Relaxed surfaces of ZnSiRb2O4 (I-4)

Miller indices refer to the conventional cell with roughly a = 5.6 Å, c = 8.3 Å. A slab's termination, or an adsorbate's site, needn't be the most stable one. Unless it was free, the lattice is the bulk crystal's, which may come from another functional.

A (101) slab (24 O, 12 Rb, 6 Si and 6 Zn atoms), relaxed in r2SCAN+rVV10 with the first 18 atoms held:
48
Lattice="5.6808 0 0 0 9.471 0 0 0 29.5364" pbc="T T F"
Rb 0 3.595 12.495
Rb 2.84 8.331 12.495
Zn 2.84 2.079 13.632
Zn 0 6.815 13.632
O 4.427 0.97 13.799
O 1.586 5.705 13.799
O 3.372 3.821 14.309
O 0.531 8.557 14.309
O 1.254 1.608 14.65
O 4.095 6.343 14.65
Si 0 0.563 14.768
Si 2.84 5.299 14.768
Rb 0 3.783 15.905
Rb 2.84 8.518 15.905
O 5.149 0.59 16.315
O 2.309 5.326 16.315
Rb 2.84 2.267 17.041
Rb 0 7.003 17.041
Rb 2.94 4.75 8.065
O 1.777 2.262 9.026
O 4.422 6.826 9.116
Zn 3.069 8.085 9.392
Zn 0.248 3.186 9.453
O 0.618 5.032 9.706
O 1.311 7.564 9.763
O 4.174 2.905 9.92
O 3.398 0.34 10.003
Si 0.07 6.543 10.06
Si 2.906 1.879 10.157
Rb 0.123 0.249 11.339
Rb 2.906 5.083 11.507
O 2.307 2.155 11.646
O 5.288 6.708 11.618
Zn 5.639 0.74 18.205
O 1.542 9.113 18.237
Zn 2.811 5.586 18.278
O 4.277 4.32 18.425
O 0.574 2.558 18.502
O 3.434 7.362 18.74
O 1.089 5.105 18.997
O 3.968 0.454 19.156
Si 5.66 3.909 19.229
Si 2.768 8.779 19.305
Rb 2.752 2.942 20.518
Rb 5.617 6.867 20.702
O 5.419 3.655 20.804
O 2.203 8.771 20.814
Rb 5.642 0.927 21.335

A (112) slab (16 O, 8 Rb, 4 Si and 4 Zn atoms), relaxed in r2SCAN+rVV10 with the first 14 atoms held:
32
Lattice="5.6808 0 0 0 7.5782 0 0 0 26.9294" pbc="T T F"
O 4.095 0.988 11.513
Zn 0 0 12.045
Si 2.84 1.895 12.045
Rb 0 3.789 12.045
Rb 2.84 5.684 12.045
O 1.586 0.988 12.576
O 3.372 2.801 13.299
O 5.149 6.59 13.631
O 1.254 4.777 14.353
Rb 2.84 0 14.885
Rb 0 1.895 14.885
Zn 2.84 3.789 14.885
Si 0 5.684 14.885
O 4.427 4.777 15.416
Rb 2.653 6.89 7.756
O 5.367 6.97 8.179
O 1.039 4.681 8.584
Rb 5.488 1.896 9.24
Si 5.598 5.754 9.2
Zn 2.545 4.111 9.48
O 4.236 4.852 9.476
O 0.487 6.252 10.66
O 2.289 2.805 10.788
O 0.551 6.594 16.141
O 2.353 2.463 16.27
Zn 0.296 0.322 17.45
O 4.286 1.063 17.453
Si 2.923 1.965 17.729
Rb 3.034 5.685 17.689
O 1.801 0.892 18.346
O 3.154 3.181 18.751
Rb 0.187 3.101 19.173

A (100) slab (16 O, 8 Rb, 4 Si and 4 Zn atoms), relaxed in r2SCAN+rVV10 with the first 14 atoms held:
32
Lattice="5.522 0 0 0 8.0338 0 0 0 26.705" pbc="T T F"
O 1.767 0.746 11.408
O 4.302 1.497 11.51
Zn 0 0 11.716
Si 2.761 2.008 11.716
Rb 0 4.017 11.716
Rb 2.761 6.025 11.716
O 2.465 2.519 13.242
O 5.111 7.288 13.463
O 4.367 4.763 14.164
O 1.38 5.514 14.266
Rb 2.6 0 14.473
Rb 5.361 2.008 14.473
Zn 2.6 4.017 14.473
Si 5.361 6.025 14.473
Rb 2.847 7.175 7.179
O 5.475 7.221 7.896
O 4.809 4.645 8.687
O 1.741 5.569 8.934
Si 0.164 6.045 8.978
Rb 0.249 1.736 9.091
Zn 3.086 4.339 9.262
O 5.305 6.512 10.507
O 2.482 3.22 10.636
O 2.08 2.943 16.007
O 5.096 6.515 16.034
Zn 5.406 0.118 16.865
O 4.069 1.406 16.926
Rb 2.408 5.542 17.198
Si 2.574 2.027 17.267
O 1.572 0.694 17.379
O 2.607 2.924 18.603
Rb 5.365 2.73 19.034
